Relaxed point defects in Sb2AsSe2 (C2/m)

Each is one defect in a periodic cell, named by the atoms that it adds and removes. Nearby atoms may have rearranged, and its site needn't be the most stable one. Unless it was free, the lattice is the bulk crystal's, which may come from another functional.

Se in place of one Sb atom (As10Sb19Se21, charge +1), loosely relaxed in r2SCAN+rVV10:
50
Lattice="11.1444 0 -0.0704 5.5722 -10.0872 -0.0352 5.2625 0 -11.8627" pbc="T T T"
As 12.065 -10.076 -11.761
As 17.715 -8.088 -11.781
As 12.053 -6.066 -11.782
As 17.641 -4.009 -11.828
As 12.136 -2.014 -11.743
Sb 12.293 -8.071 -9.951
Sb 17.943 -6.018 -10.038
Sb 12.353 -4.065 -9.981
Sb 6.741 -2.005 -9.927
Sb 12.404 -0.009 -9.92
Se 15.425 -6.077 -9.276
Se 9.807 -8.053 -9.172
Se 9.856 -4.034 -9.184
Se 15.392 -2.022 -9.227
Se 9.879 -0.014 -9.188
Sb 15.273 -8.091 -7.256
Sb 9.675 -6.08 -7.15
Sb 15.25 -4.037 -7.223
Sb 9.7 -2.032 -7.198
Sb 4.109 -0.01 -7.171
Se 17.835 -8.069 -6.997
Se 12.249 -6.084 -6.911
Se 6.681 -4.024 -6.908
Se 12.263 -2.052 -6.933
Se 6.673 -0.009 -6.942
Se 15.244 -10.075 -5.107
Se 15.242 -6.048 -5.089
Se 9.651 -8.082 -5.044
Se 9.668 -4.026 -5.028
Se 4.066 -2.019 -5.034
Sb 17.81 -10.086 -4.855
Sb 12.216 -8.03 -4.853
Sb 6.66 -6.101 -4.751
Sb 12.235 -4 -4.761
Sb 6.629 -2.065 -4.817
Se 6.576 -8.091 -2.778
Se 12.14 -6.078 -2.815
Se 6.563 -4.048 -2.796
Se 12.141 -1.992 -2.814
Se 6.462 -0.046 -2.724
Sb 15.222 -8.064 -2.06
Sb 9.661 -6.089 -1.978
Sb 4.084 -3.988 -1.975
Sb 9.646 -2.003 -2.011
Se 9.879 -10.07 -1.757
As 15.527 -10.069 -0.254
As 4.369 -6.031 -0.194
As 9.957 -4.03 -0.22
As 10.031 -8.056 -0.085
As 4.457 -1.972 -0.125

Se in place of one Sb atom (As10Sb19Se21, charge -1), loosely relaxed in r2SCAN+rVV10:
50
Lattice="11.1444 0 -0.0704 5.5722 -10.0872 -0.0352 5.2625 0 -11.8627" pbc="T T T"
As 6.297 -0.022 -11.855
As 17.609 -8.1 -11.846
As 11.996 -6.053 -11.816
As 17.567 -4.05 -11.842
As 12.022 -2.005 -11.833
Sb 12.298 -8.116 -10.067
Sb 17.914 -6.07 -10.063
Sb 12.338 -4.041 -10.023
Sb 6.726 -1.996 -10.001
Sb 12.455 -0.016 -10.043
Se 9.855 -8.056 -9.172
Se 15.409 -6.083 -9.229
Se 9.855 -4.005 -9.181
Se 15.415 -2.018 -9.201
Se 9.944 -0.006 -9.145
Sb 15.326 -8.07 -7.234
Sb 9.793 -6.082 -7.172
Sb 15.347 -4.013 -7.204
Sb 9.764 -2.022 -7.168
Sb 4.178 -0.005 -7.086
Se 17.891 -8.06 -6.951
Se 12.333 -5.997 -7.002
Se 6.755 -4.111 -6.974
Se 12.328 -2.047 -6.896
Se 6.754 -0.016 -6.918
Se 15.28 -6.036 -5.081
Se 9.748 -8.107 -5.027
Se 9.718 -4.047 -5.02
Se 4.152 -1.982 -5.01
Se 9.761 -0.002 -5.003
Sb 17.894 -10.062 -4.76
Sb 6.697 -6.019 -4.789
Sb 12.278 -4.035 -4.802
Sb 12.336 -8.152 -4.732
Sb 6.749 -1.913 -4.695
Se 6.802 -0.01 -2.872
Se 12.098 -6.1 -2.79
Se 6.505 -3.995 -2.763
Se 12.139 -1.994 -2.778
Se 6.558 -8.077 -2.736
Sb 15.156 -8.056 -2.096
Sb 9.59 -2.03 -2.085
Sb 9.603 -6.153 -1.993
Sb 4.014 -3.939 -1.942
Se 9.458 -10.074 -1.532
As 9.884 -4.064 -0.253
As 9.74 -0.004 -0.266
As 4.306 -6.022 -0.2
As 9.883 -8.149 -0.072
As 4.314 -1.921 -0.049

Se in place of one Sb atom (As10Sb19Se21, charge -3), loosely relaxed in r2SCAN+rVV10:
50
Lattice="11.1444 0 -0.0704 5.5722 -10.0872 -0.0352 5.2625 0 -11.8627" pbc="T T T"
As 12.033 -10.069 -11.686
As 17.622 -8.018 -11.745
As 12.02 -6.045 -11.69
As 17.561 -3.969 -11.68
As 12.042 -2.011 -11.725
Sb 17.834 -10.062 -9.949
Sb 12.202 -8.065 -9.859
Sb 17.795 -6.016 -9.909
Sb 12.235 -4.016 -9.894
Sb 6.585 -1.954 -9.785
Se 15.283 -6.054 -9.167
Se 9.77 -0.025 -9.153
Se 9.724 -4.061 -9.137
Se 9.72 -8.182 -9.043
Se 15.227 -1.885 -9.046
Sb 15.223 -8.185 -7.148
Sb 9.588 -6.145 -7.085
Sb 15.11 -4.158 -7.076
Sb 9.621 -2.11 -7.089
Se 17.864 -8.084 -7.021
Se 12.243 -2.018 -6.958
Se 4.034 -0.126 -7.021
Se 12.643 -10.051 -6.898
Se 12.272 -6.014 -6.95
Se 6.682 -4.019 -6.891
Se 9.737 -8.203 -5.151
Se 4.127 -1.876 -5.159
Se 15.289 -6.036 -5.084
Se 9.81 -0.009 -5.053
Sb 17.981 -10.077 -5.015
Sb 12.36 -8.1 -4.96
Se 9.675 -4.08 -5.038
Sb 6.821 -1.922 -4.985
Sb 12.364 -4.033 -4.885
Sb 6.808 -5.953 -4.841
Se 12.236 -10.081 -2.841
Se 6.676 -8.064 -2.799
Se 12.219 -6.026 -2.826
Se 6.637 -4.022 -2.822
Se 12.239 -2.015 -2.849
Sb 15.338 -8.072 -2.111
Sb 9.739 -6.034 -2.051
Sb 9.748 -2.022 -2.073
Sb 9.752 -10.073 -2.04
Sb 4.16 -4.048 -2.011
As 15.511 -10.082 -0.293
As 9.948 -8.052 -0.231
As 4.349 -6.071 -0.193
As 9.898 -4.013 -0.231
As 4.371 -2.016 -0.21

Se in place of one Sb atom (As10Sb19Se21, charge -5), loosely relaxed in r2SCAN+rVV10:
50
Lattice="11.1444 0 -0.0704 5.5722 -10.0872 -0.0352 5.2625 0 -11.8627" pbc="T T T"
As 17.713 -8.134 -11.904
As 17.737 -4.071 -11.902
As 12.168 -2.078 -11.894
As 12.14 -6.133 -11.838
As 9.528 -1.933 -11.818
As 15.053 -8.011 -11.748
Sb 18.356 -6.125 -10.248
Sb 12.782 -4.075 -10.208
Sb 12.822 -0.066 -10.193
Sb 12.62 -8.16 -10.136
Sb 7.088 -2.055 -10.112
Se 15.562 -6.134 -9.338
Se 9.996 -4.002 -9.25
Se 15.6 -2.03 -9.279
Se 9.978 -8.044 -9.233
Se 10.103 -0.035 -9.207
Sb 15.354 -8.091 -7.373
Sb 9.769 -10.079 -7.261
Sb 9.783 -6.031 -7.313
Sb 15.373 -4.034 -7.33
Sb 9.791 -2.037 -7.303
Se 17.885 -8.059 -6.903
Se 12.31 -6.014 -6.932
Se 6.76 -4.099 -6.929
Se 6.738 -0.009 -6.858
Se 12.326 -2.071 -6.831
Se 15.215 -6.045 -5.155
Se 9.684 -8.102 -5.129
Se 9.659 -4.038 -5.084
Se 4.118 -2.021 -5.109
Se 9.668 -0.006 -5.087
Sb 17.768 -10.056 -4.665
Sb 12.23 -8.084 -4.654
Sb 12.193 -4.037 -4.672
Sb 6.606 -6.031 -4.643
Sb 6.678 -1.978 -4.618
Se 6.509 -0.019 -2.816
Se 6.384 -8.069 -2.718
Se 11.9 -6.104 -2.739
Se 6.361 -4.012 -2.723
Se 11.957 -2.014 -2.742
Sb 14.75 -7.996 -1.807
Sb 9.248 -2.007 -1.829
Sb 9.184 -6.09 -1.714
Sb 3.608 -3.902 -1.725
Se 9.229 -10.044 -1.318
As 15.325 -10.052 -0.154
As 4.25 -5.964 -0.068
As 9.821 -4.005 -0.085
As 1.155 -0.036 -0.049

Se in place of one Sb atom (As10Sb19Se21, charge -7), loosely relaxed in r2SCAN+rVV10:
50
Lattice="11.1444 0 -0.0704 5.5722 -10.0872 -0.0352 5.2625 0 -11.8627" pbc="T T T"
As 17.707 -8.124 -11.901
As 12.153 -2.07 -11.876
As 12.132 -6.099 -11.789
As 17.713 -4.075 -11.847
As 6.566 -0.044 -11.803
Sb 18.393 -6.113 -10.223
Sb 12.795 -4.05 -10.156
Sb 12.82 -0.052 -10.193
Sb 12.795 -8.131 -10.137
Sb 7.279 -2.049 -10.138
Se 15.606 -6.069 -9.26
Se 10.007 -8.214 -9.171
Se 10.044 -4.034 -9.22
Se 15.511 -1.879 -9.16
Se 10.047 -0.013 -9.237
Sb 9.799 -6.201 -7.365
Sb 15.366 -4.07 -7.392
Sb 15.364 -8.181 -7.301
Sb 9.787 -2.036 -7.25
Se 4.133 -0.141 -7.211
Se 17.927 -8.102 -6.912
Se 12.322 -6.089 -6.906
Se 6.749 -4.011 -6.894
Se 12.346 -2.011 -6.889
Se 7.124 0 -6.687
Se 4.159 -1.82 -5.271
Se 15.377 -10.082 -5.182
Se 9.726 -8.199 -5.248
Se 15.215 -6.009 -5.14
Se 9.639 -4.039 -5.094
Sb 17.955 -10.071 -4.921
Sb 12.29 -8.149 -4.796
Sb 6.746 -1.88 -4.771
Sb 6.58 -6.001 -4.484
Sb 12.144 -4.035 -4.505
Se 6.378 -0.001 -2.769
Se 6.363 -8.062 -2.733
Se 11.853 -6.039 -2.724
Se 6.283 -4.016 -2.681
Se 11.938 -1.998 -2.739
Sb 14.672 -8.001 -1.828
Sb 9.132 -1.965 -1.798
Sb 9.092 -10.002 -1.745
Sb 9.098 -5.965 -1.716
Sb 3.526 -3.98 -1.723
As 15.348 -10.016 -0.186
As 9.778 -7.988 -0.069
As 4.217 -6.003 -0.065
As 9.79 -3.934 -0.08
As 4.221 -1.942 -0.067

Se in place of one As atom (As9Sb20Se21, charge +1), relaxed in r2SCAN+rVV10:
50
Lattice="11.1444 0 -0.0704 5.5722 -10.0872 -0.0352 5.2625 0 -11.8627" pbc="T T T"
As 17.626 -8.079 -11.8
As 17.629 -4.037 -11.781
As 12.051 -1.988 -11.782
As 12.053 -6.035 -11.721
Se 12.001 -10.074 -11.631
Sb 17.879 -10.086 -9.996
Sb 17.9 -6.067 -10
Sb 12.324 -3.983 -9.973
Sb 12.291 -7.946 -9.795
Sb 6.728 -2.105 -9.817
Se 15.388 -10.079 -9.199
Se 9.784 -8.082 -9.189
Se 15.402 -6.072 -9.2
Se 9.822 -3.993 -9.18
Se 15.378 -2.023 -9.214
Sb 15.304 -8.094 -7.191
Sb 9.694 -6.025 -7.196
Sb 15.276 -4.079 -7.205
Sb 9.717 -1.998 -7.177
Se 12.271 -6.08 -7.067
Sb 4.124 -0.016 -7.128
Se 17.867 -8.084 -6.969
Se 6.705 -4.037 -6.97
Se 12.281 -2.019 -6.935
Se 6.697 -0.015 -6.943
Se 15.286 -10.081 -5.057
Se 9.716 -8.045 -5.074
Se 15.291 -6.031 -5.078
Se 9.718 -4.054 -5.059
Se 4.14 -2.019 -5.006
Sb 17.856 -10.081 -4.846
Sb 12.281 -8.071 -4.843
Sb 12.274 -4.011 -4.782
Sb 6.708 -2.025 -4.8
Sb 6.708 -6.077 -4.729
Se 12.184 -10.08 -2.859
Se 6.589 -8.08 -2.757
Se 12.16 -6.07 -2.835
Se 6.593 -4.032 -2.788
Se 12.177 -2.03 -2.81
Sb 9.7 -10.074 -2.063
Sb 15.228 -8.041 -2.032
Sb 9.674 -6.063 -2.007
Sb 4.1 -4.028 -1.974
Sb 9.683 -2.052 -2.014
As 9.944 -8.086 -0.232
As 4.366 -6.031 -0.158
As 9.945 -4.052 -0.203
As 4.369 -1.986 -0.212
As 9.92 -0.004 -0.219

Se in place of one As atom (As9Sb20Se21, charge -1), loosely relaxed in r2SCAN+rVV10:
50
Lattice="11.1444 0 -0.0704 5.5722 -10.0872 -0.0352 5.2625 0 -11.8627" pbc="T T T"
As 17.658 -8.034 -11.907
As 12.082 -2.05 -11.891
As 12.059 -6.081 -11.794
As 17.636 -4.012 -11.839
Se 6.745 -0.003 -11.57
Sb 12.672 -0.006 -10.254
Sb 18.034 -6.048 -10.075
Sb 12.452 -4.036 -10.044
Sb 12.507 -8.033 -9.928
Sb 6.953 -2.075 -9.885
Se 15.564 -1.999 -9.25
Se 15.551 -10.081 -9.236
Se 9.96 -8.097 -9.191
Se 15.536 -6.059 -9.218
Se 9.965 -4.033 -9.182
Sb 15.351 -8.155 -7.317
Sb 9.769 -1.971 -7.267
Sb 9.752 -6.061 -7.179
Sb 15.332 -4.075 -7.206
Sb 4.184 -0.023 -7.201
Se 17.904 -8.085 -6.938
Se 12.321 -6.063 -6.915
Se 6.746 -4.053 -6.87
Se 12.323 -2.013 -6.909
Se 6.745 -0.008 -6.875
Se 9.682 -8.066 -5.069
Se 15.233 -6.012 -5.103
Se 9.663 -4.057 -5.085
Se 9.674 -0.003 -5.073
Se 4.096 -2.014 -5.022
Sb 17.802 -10.081 -4.759
Sb 12.245 -8.059 -4.767
Sb 6.637 -6.103 -4.707
Sb 12.212 -3.966 -4.743
Sb 6.655 -2.018 -4.712
Se 12.033 -6.037 -2.797
Se 6.467 -4.057 -2.757
Se 11.998 -1.987 -2.765
Se 6.413 -8.102 -2.709
Se 6.473 -0.004 -2.744
Sb 15.004 -8.065 -1.971
Sb 9.543 -10.064 -1.884
Sb 9.556 -6.03 -1.929
Sb 3.979 -4.035 -1.888
Sb 9.441 -1.979 -1.908
As 15.326 -10.067 -0.19
As 9.942 -8.05 -0.119
As 4.348 -6.056 -0.106
As 9.927 -4.008 -0.148
As 4.359 -2.008 -0.105
